Relaxed surfaces of LaHfGeNbZr4O16 (P21)

Miller indices refer to the conventional cell with roughly a = 5.1 Å, b = 10.2 Å, c = 10.8 Å, beta = 91.3°. A slab's termination, or an adsorbate's site, needn't be the most stable one. Unless it was free, the lattice is the bulk crystal's, which may come from another functional.

A (001) slab (2 Ge, 2 Hf, 2 La, 2 Nb, 32 O and 8 Zr atoms), relaxed in r2SCAN with the first 19 atoms held:
48
Lattice="5.1055 0 0 0 10.2158 0 0 0 25.9659" pbc="T T F"
O 3.474 4.05 11.028
O 0.768 6.349 11.032
O 4.028 9.348 11.149
Zr 4.745 2.551 11.94
Zr 2.292 10.148 11.921
Zr 2.042 5.113 12.035
Zr 4.68 7.652 12.011
O 1.226 8.637 12.826
O 3.198 1.558 12.87
O 3.137 6.639 12.907
O 1.148 3.543 12.964
O 0.708 1.064 13.559
O 3.624 9.104 13.637
O 3.627 4.002 13.673
O 0.662 6.181 13.659
Hf 2.189 2.542 14.532
Ge 4.747 10.202 14.491
Ge 4.692 5.094 14.596
Hf 2.145 7.65 14.555
O 1.18 6.831 8.14
O 3.488 8.668 8.088
O 1.36 1.7 8.256
O 2.979 3.935 8.332
La 4.926 0.136 9.037
La 4.786 5.222 9.084
Nb 2.339 7.772 9.17
Nb 2.237 2.725 9.501
O 1.455 9.111 10.137
O 3.647 1.62 10.183
O 3.428 6.704 10.268
O 0.911 3.815 10.393
O 1.058 1.331 10.97
O 3.647 1.075 15.393
O 3.597 6.203 15.445
O 0.721 9.096 15.374
O 0.713 4.016 15.46
O 1.166 1.529 16.218
O 3.178 3.55 16.269
O 1.137 6.635 16.273
O 3.168 8.651 16.252
Zr 4.727 2.53 17.108
Zr 2.146 5.08 17.135
Zr 4.696 7.64 17.13
Zr 2.169 10.205 17.097
O 3.536 1.163 18.025
O 0.781 9.037 18.013
O 0.796 3.884 18.064
O 3.524 6.271 18.058

A (10-2) slab (6 Ge, 6 Hf, 6 La, 6 Nb, 96 O and 24 Zr atoms), relaxed in r2SCAN with the first 68 atoms held:
144
Lattice="10.2158 0 0 0 14.7126 0 0 0 27.4221" pbc="T T F"
O 1.323 5.687 11.58
Zr 5.113 7.152 11.557
O 4.002 9.431 11.615
O 9.104 9.401 11.638
La 5.221 3.383 11.713
O 8.888 1.669 11.818
O 3.78 5.24 11.844
Zr 10.148 7.237 11.818
O 1.558 8.549 11.843
O 6.639 8.535 11.773
Ge 5.094 10.831 11.776
O 6.666 13.072 11.819
Zr 5.04 14.384 11.845
La 0.113 3.525 11.95
Ge 10.202 10.79 11.887
O 1.531 13.086 11.89
O 3.996 12.219 12.025
O 9.109 12.19 12.047
O 6.431 1.221 12.083
Zr 0.005 14.469 12.106
O 1.241 1.357 12.365
O 9.057 5.416 12.661
O 6.181 10.868 13.201
O 3.529 14.439 13.242
O 4.05 7.379 13.292
O 1.064 10.826 13.303
Nb 2.711 5.386 13.408
O 8.651 14.39 13.393
O 6.774 3.501 13.484
Zr 7.652 8.919 13.515
O 1.826 3.741 13.58
O 9.348 7.843 13.618
Zr 2.551 8.911 13.611
Hf 2.542 12.544 13.735
Hf 7.65 12.531 13.687
Zr 7.659 1.451 13.811
O 4.24 2.519 13.804
O 6.934 6.622 13.843
Zr 2.544 1.443 13.907
O 1.667 6.861 13.938
Nb 7.819 4.976 14.014
O 3.543 10.685 14.029
O 9.158 2.983 14.13
O 6.172 14.249 14.12
O 8.637 10.636 14.18
O 1.073 14.207 14.221
O 3.949 4.946 14.761
O 6.349 9.005 15.057
O 1.323 9.141 15.339
Zr 5.113 10.606 15.316
O 4.002 12.885 15.375
O 9.104 12.856 15.397
La 5.221 6.837 15.473
O 6.639 11.989 15.533
Ge 5.094 14.285 15.535
O 1.531 1.827 15.649
O 6.666 1.813 15.579
Zr 5.04 3.125 15.605
O 8.888 5.123 15.578
O 3.78 8.694 15.604
Zr 10.148 10.691 15.577
O 1.558 12.003 15.603
Ge 10.202 14.244 15.646
La 0.113 6.979 15.709
O 9.109 0.932 15.807
O 3.996 0.961 15.784
O 6.431 4.675 15.842
Zr 0.005 3.21 15.866
O 9.483 12.564 7.407
O 1.615 2.226 7.829
O 8.975 6.064 7.873
La 0.273 14.484 8.041
O 1.48 5.139 8.238
O 1.586 9.627 8.177
Zr 0.205 3.688 8.434
O 9.085 8.964 8.416
Zr 0.149 11.042 8.372
Ge 9.802 7.392 8.631
O 1.512 12.596 8.575
O 9.149 1.845 8.754
O 6.596 7.525 9.314
Nb 2.718 2.045 9.515
O 3.738 3.854 9.492
O 8.587 11.084 9.517
O 7.002 14.631 9.534
Zr 7.536 5.703 9.577
O 1.034 7.387 9.599
O 1.953 0.327 9.654
O 3.5 10.926 9.657
O 6.824 2.972 9.875
O 9.163 4.399 9.886
Zr 2.558 5.521 9.88
Hf 2.467 9.247 9.934
Hf 7.625 9.211 10.024
Nb 7.856 1.481 10.124
O 1.37 3.253 10.103
O 3.664 7.261 10.054
O 4.387 13.814 10.078
Zr 2.761 12.691 10.156
Zr 7.772 12.775 10.218
O 8.795 7.165 10.324
O 9.385 14.118 10.259
O 0.959 10.766 10.43
O 6.316 10.825 10.447
O 3.906 1.56 10.946
O 6.348 5.561 11.174
O 1.24 4.801 16.248
O 9.014 8.802 16.476
O 1.208 14.25 16.975
O 6.067 14.309 16.993
O 3.687 3.197 17.098
O 4.277 10.957 17.163
Zr 2.664 12.3 17.204
O 6.477 7.109 17.319
Nb 2.748 8.881 17.298
O 9.495 11.261 17.344
Zr 7.869 12.384 17.266
Hf 2.517 1.151 17.398
O 8.772 3.101 17.368
Hf 7.575 1.116 17.488
Zr 7.666 4.841 17.543
O 4.055 5.963 17.536
O 1.716 7.39 17.547
O 6.142 2.976 17.823
Zr 2.428 4.659 17.845
O 7.061 10.035 17.769
O 8.607 14.149 17.765
O 8.846 6.508 17.93
Nb 7.826 8.317 17.907
O 1.895 10.444 17.888
O 3.479 13.991 17.905
O 1.488 2.837 18.108
O 4.041 8.517 18.668
Ge 4.694 2.97 18.791
O 6.62 12.479 18.847
O 3.977 1.398 19.006
Zr 5.313 6.674 18.988
Zr 5.257 14.032 19.05
O 6.694 0.736 19.245
O 6.588 5.223 19.184
La 5.381 10.591 19.382
O 3.867 4.299 19.549
O 6.723 8.137 19.593
O 4.375 12.511 20.015

A (122) slab (8 Ge, 8 Hf, 8 La, 8 Nb, 128 O and 32 Zr atoms), relaxed in r2SCAN with the first 81 atoms held:
192
Lattice="14.444 0 0 -7.0435 13.1227 0 0 0 27.1358" pbc="T T F"
O 3.947 7.68 11.387
O -3.429 7.452 11.559
O 0.409 7.514 11.624
O 0.121 0.602 11.731
O 7.28 0.558 11.73
Zr 12.774 1.673 11.846
Zr 9.088 1.509 11.926
Zr 1.917 1.591 11.932
Nb 3.848 4.583 11.911
Ge -3.366 11.486 11.948
Zr 5.427 1.45 11.971
La 0.361 5.005 11.973
Zr 9.166 8.328 12.015
Zr -1.55 8.358 12.006
Zr 5.713 8.445 12.004
Zr 2.173 8.493 11.976
Hf 0.251 11.521 11.97
Ge 3.895 11.594 11.976
Hf 7.504 11.557 11.957
La 7.392 4.851 12.1
O 7.373 7.317 12.126
Nb 11.189 5.238 12.213
O -4.891 12.258 12.453
O -1.837 12.255 12.484
O 2.324 12.289 12.473
O 5.412 12.359 12.508
O 11.571 3.443 12.644
O -1.615 6.096 12.643
O 3.719 2.873 12.729
O 2.524 5.638 12.719
O -3.357 9.861 12.675
O 3.904 9.958 12.709
O 9.469 5.702 12.825
O 5.217 5.391 12.925
O 0.481 2.915 13.061
O 7.486 9.63 13.151
O 0.266 9.656 13.177
O 7.652 2.851 13.353
O 9.826 1.284 13.783
O 12.893 1.439 13.926
O 5.4 1.277 14.002
O 5.242 8.066 14.002
O 9.676 8.101 14.029
O -1.915 8.205 14.043
O 2.478 8.167 13.998
O 7.476 12.037 14.034
O 2.078 1.239 14.064
O 0.299 12.189 14.058
O 0.338 5.643 14.369
O 7.406 5.415 14.541
O 11.243 5.477 14.605
O -3.372 11.643 14.711
O 3.912 11.688 14.712
Zr 2.121 12.758 14.828
Nb 0.238 2.546 14.892
Ge 7.469 9.449 14.93
Hf 3.894 9.52 14.939
Zr -1.565 12.595 14.907
Zr 5.708 12.676 14.913
La 11.196 2.968 14.954
Zr 5.557 6.291 14.996
Zr 9.284 6.32 14.987
Zr 2.104 6.407 14.985
Zr -1.437 6.455 14.958
Hf -3.358 9.484 14.951
Ge 0.285 9.557 14.957
Zr -5.225 12.535 14.952
La 3.782 2.814 15.081
O 3.764 5.28 15.107
Nb 7.58 3.201 15.195
O 5.943 10.221 15.435
O -5.446 10.218 15.465
O -1.285 10.252 15.454
O 1.802 10.322 15.49
O 7.962 1.405 15.626
O 9.22 4.058 15.624
O 0.11 0.836 15.71
O -1.085 3.601 15.701
O 7.478 7.824 15.656
O 0.294 7.921 15.691
O 5.86 3.665 15.807
O 2.707 5.199 7.851
O 5.892 5.454 7.923
O 9.054 5.435 8.027
O 0.204 3.167 8.146
O -2.075 5.24 8.095
O 7.587 9.928 8.122
O -1.946 12.146 8.144
O 2.513 12.147 8.116
O 5.303 12.199 8.151
O -4.742 12.342 8.156
O 7.398 2.902 8.307
O 3.98 9.547 8.426
O 3.835 2.477 8.502
O 10.895 2.458 8.494
O 0.216 9.389 8.47
O -3.419 9.475 8.508
La 4.019 6.942 8.712
Zr -1.646 3.534 8.832
Zr 2.04 3.684 8.778
Nb 7.458 6.434 8.804
La -3.493 6.85 8.928
Zr 5.801 10.451 8.909
Zr -5.153 10.565 8.947
Hf 10.944 0.244 9.007
Hf 3.754 0.307 9.006
Zr 9.149 3.538 9.007
Zr 5.625 3.609 8.984
Zr -1.647 10.426 9.03
Zr 2.218 10.44 9.026
O 6.162 7.746 9.354
O 13.015 1.174 9.523
O 0.537 5.738 9.474
Nb 0.329 7.536 9.512
Ge 7.322 0.425 9.554
Ge 0.148 0.509 9.572
O 8.899 1.092 9.623
O 5.784 1.168 9.576
O 1.657 1.306 9.657
O 2.1 8.119 9.696
O 8.795 7.406 9.832
O 0.252 11.841 9.78
O 7.559 11.932 9.832
O 7.311 4.948 9.858
O -1.494 7.874 9.867
O 4.217 4.994 10.093
O -3.312 11.538 10.191
O 3.83 11.589 10.22
O 10.948 4.924 10.377
O -1.075 3.368 10.795
O 2.085 3.544 10.906
O 8.969 3.269 11
O -1.135 10.139 11.045
O 8.885 10.08 10.971
O 1.68 10.221 11.048
O 6.1 10.185 10.971
O 3.691 0.899 11.064
O 10.983 1.064 11.075
O 5.706 3.252 11.085
O 1.628 3.398 15.919
O 11.442 0.861 16.099
O 3.795 7.589 16.117
O -3.412 7.664 16.155
O 4.148 0.772 16.316
O -0.716 12.372 16.72
O 5.976 6.032 16.91
O -1.149 6.161 16.881
O 3.86 10.008 16.9
O -5.216 12.365 16.908
O 2.295 12.499 16.851
O 1.541 6.06 16.951
O 8.877 6.197 17.016
O -3.332 10.258 17.005
O 6.02 12.231 17.008
O 3.887 3.366 17.542
O 11.286 3.741 17.487
O 7.758 3.44 17.638
O 7.348 9.448 17.747
O 0.236 9.702 17.738
Zr -1.527 10.745 17.711
Zr 2.149 4.351 17.814
Zr 9.543 4.511 17.848
Zr 5.537 10.451 17.788
Hf 7.247 7.307 17.865
Ge 3.721 7.426 17.928
Hf 0.192 7.577 17.883
Zr -5.323 10.481 17.856
Zr 2.049 10.703 17.871
Nb 11.277 0.368 17.993
Zr 5.887 4.247 18.005
Ge -3.363 7.654 17.976
La 7.752 0.75 18.151
Nb 4.204 1.004 18.204
Zr -1.342 4.742 18.215
La 0.432 0.551 18.33
O -1.811 8.475 18.297
O 0.343 3.611 18.389
O 5.271 8.204 18.387
O 2.236 8.31 18.381
O 3.685 5.751 18.51
O 9.604 8.459 18.5
O 9.918 1.448 18.614
O 11.064 5.984 18.619
O 5.699 2.078 18.747
O 12.667 1.158 18.849
O 4.125 11.671 18.796
O -2.367 12.38 18.775
O 2.594 1.428 18.928
O 7.074 5.655 19.045
O 1.071 11.832 19.093
O -0.311 6.171 19.204
O -6.188 11.584 19.18

A (12-2) slab (8 Ge, 8 Hf, 8 La, 8 Nb, 128 O and 32 Zr atoms), relaxed in r2SCAN with the first 82 atoms held:
192
Lattice="14.444 0 0 -7.0367 12.9208 0 0 0 27.304" pbc="T T F"
O 1.813 3.02 11.427
O 7.304 6.817 11.389
O 0.084 6.851 11.374
O 3.719 12.812 11.406
O 7.518 0.214 11.495
O 1.62 9.242 11.65
O 0.244 0.459 11.666
O -1.467 9.182 11.7
O 5.762 9.152 11.722
O 8.816 9.179 11.736
O 5.952 2.915 11.878
O -1.548 3.037 11.86
Zr 1.991 5.295 11.986
Zr 5.531 5.302 12.04
Nb 0.173 2.294 12.053
Zr -1.732 5.27 12.122
La 3.788 1.982 12.175
O 8.644 3.009 12.185
Zr 8.984 5.267 12.153
Hf -3.54 8.422 12.216
Hf 3.713 8.425 12.178
Ge 7.287 8.389 12.24
Ge 0.104 8.456 12.151
Zr -1.67 11.536 12.174
Zr 1.917 11.583 12.282
La 10.819 2.04 12.366
O -3.492 10.606 12.404
Zr -5.356 11.547 12.356
Zr 5.427 11.565 12.428
Nb 7.275 1.762 12.541
O 3.765 4.439 12.509
O 3.684 10.526 12.534
O 10.833 4.51 12.786
O 0.227 4.593 12.753
O -2.097 7.092 13.046
O 7.191 4.981 13.128
O 2.296 7.036 13.064
O 9.494 7.039 13.137
O 0.121 11.018 13.118
O 5.486 0.445 13.191
O 5.06 7.001 13.16
O 7.28 10.999 13.158
O 2.419 0.253 13.278
O 9.115 0.495 13.428
O 12.437 0.452 13.369
O 0.554 2 13.876
O 0.112 8.503 13.943
O 7.296 8.434 14.02
O 7.147 1.859 14.434
O -3.525 8.819 14.402
O 3.695 8.784 14.417
O 3.908 2.182 14.523
O -1.797 4.988 14.455
O 11.079 2.427 14.694
O -5.076 11.149 14.728
O 2.152 11.12 14.75
O -1.989 11.209 14.678
O 5.206 11.147 14.764
O 2.342 4.882 14.906
O 9.287 5.005 14.888
Zr -1.618 7.262 15.014
Nb 11.007 4.261 15.081
Zr 9.102 7.238 15.15
Zr 1.922 7.269 15.068
Zr 1.758 0.583 15.202
La 0.179 3.95 15.203
O 5.035 4.976 15.213
Zr 5.375 7.235 15.18
Ge -3.506 10.423 15.179
Hf 0.103 10.392 15.206
Hf 7.294 10.39 15.244
Zr 5.344 0.63 15.31
Ge 3.678 10.356 15.268
Zr 12.515 0.593 15.384
La 7.21 4.007 15.394
O 7.343 12.573 15.431
Zr 8.855 0.612 15.456
O 0.156 6.406 15.537
Nb 3.666 3.73 15.569
O 0.075 12.493 15.562
O 7.224 6.477 15.813
O -3.383 6.56 15.781
O 7.022 4.872 7.909
O -0.48 4.797 7.966
O 0.929 10.703 7.972
O 5.402 1.095 8.227
O 7.959 10.757 8.166
O 10.707 5.003 8.302
O 3.552 4.814 8.417
O 4.259 11.003 8.408
O -2.856 11.307 8.387
O 2.327 1.093 8.54
O 9.711 0.719 8.637
O 5.179 7.278 8.705
O -2.095 7.365 8.734
O 2.105 7.351 8.654
Zr 5.858 3.461 8.843
O 9.232 7.371 8.77
Nb 3.961 0.164 8.948
O 12.412 0.877 8.938
Zr 9.344 3.58 9.008
La 0.503 12.754 8.972
Zr -1.536 3.499 9.051
Ge 3.61 6.483 9.083
Ge 10.802 6.584 9.148
O 7.557 2.51 9.16
Hf -0.034 6.423 9.224
Hf 7.191 6.462 9.22
La -6.853 12.831 9.156
Zr 2.213 3.323 9.264
O -0.024 8.545 9.327
Zr 1.771 9.549 9.259
O 7.169 8.582 9.447
Zr -1.785 9.606 9.395
Zr 8.926 9.609 9.403
Nb 3.987 12.616 9.428
O 0.148 2.54 9.545
Zr 5.41 9.611 9.457
O 4.008 2.707 9.788
O 10.916 2.975 9.926
O 1.442 5.099 9.992
O 5.909 5.017 10.104
O 8.633 5.013 10.149
O -3.562 9.14 10.125
O -1.398 5.117 10.18
O 3.687 9.047 10.167
O 2.089 11.382 10.203
O -0.915 11.173 10.267
O 5.832 11.429 10.39
O -5.334 11.457 10.355
O 4.224 0.003 10.781
O 3.668 6.51 10.895
O 10.829 6.518 10.953
O 3.566 0.008 16.031
O 1.884 2.376 16.124
O 3.57 6.911 16.148
O 5.91 9.038 16.144
O 8.723 9.044 16.104
O 10.634 0.042 16.163
O -1.302 8.917 16.168
O 1.497 8.927 16.18
O -1.18 2.186 16.304
O 5.444 2.607 16.429
O 8.799 2.414 16.465
O 11.444 3.951 16.883
O -3.456 10.429 16.942
O 3.709 10.356 17.016
O 0.15 10.675 17.279
O 1.598 0.149 17.444
O 5.55 0.308 17.481
O 3.387 3.829 17.477
O 0.565 4.156 17.472
O 9.169 6.933 17.472
O 7.405 10.844 17.481
O 5.622 12.887 17.462
Nb 7.363 6.491 17.833
O 5.574 7.009 17.758
Ge 7.331 12.598 17.835
O 8.416 0.143 17.889
O 7.345 4.672 17.87
Zr 9.317 9.35 18.139
Ge -0.179 12.211 18.071
Hf -3.458 12.325 18.081
Zr 12.461 2.329 18.227
Zr -1.549 9.297 18.204
Zr 5.445 9.286 18.202
Zr 1.734 2.412 18.301
Zr 1.871 9.302 18.276
Hf 3.659 12.13 18.252
O -1.175 6.342 18.419
Zr 8.85 2.414 18.503
Zr 5.217 2.657 18.531
La 11.072 5.744 18.477
La 3.65 5.92 18.72
O -3.356 8.435 18.725
O -0.138 1.291 18.786
O 10.742 1.293 18.764
O 3.504 1.386 18.844
O 3.665 8.43 18.84
O 7.455 8.41 18.79
Nb 0.121 5.079 18.998
O -1.606 11.316 18.976
O 0.102 8.799 19.072
O -4.638 11.037 19.074
O 2.264 10.991 19.143
O 5.054 10.973 19.139
O 7.009 2.123 19.202
O 9.775 3.963 19.166
O 1.451 6.329 19.261
O -1.556 3.858 19.357
O 4.952 4.263 19.539
O 1.32 3.596 19.784
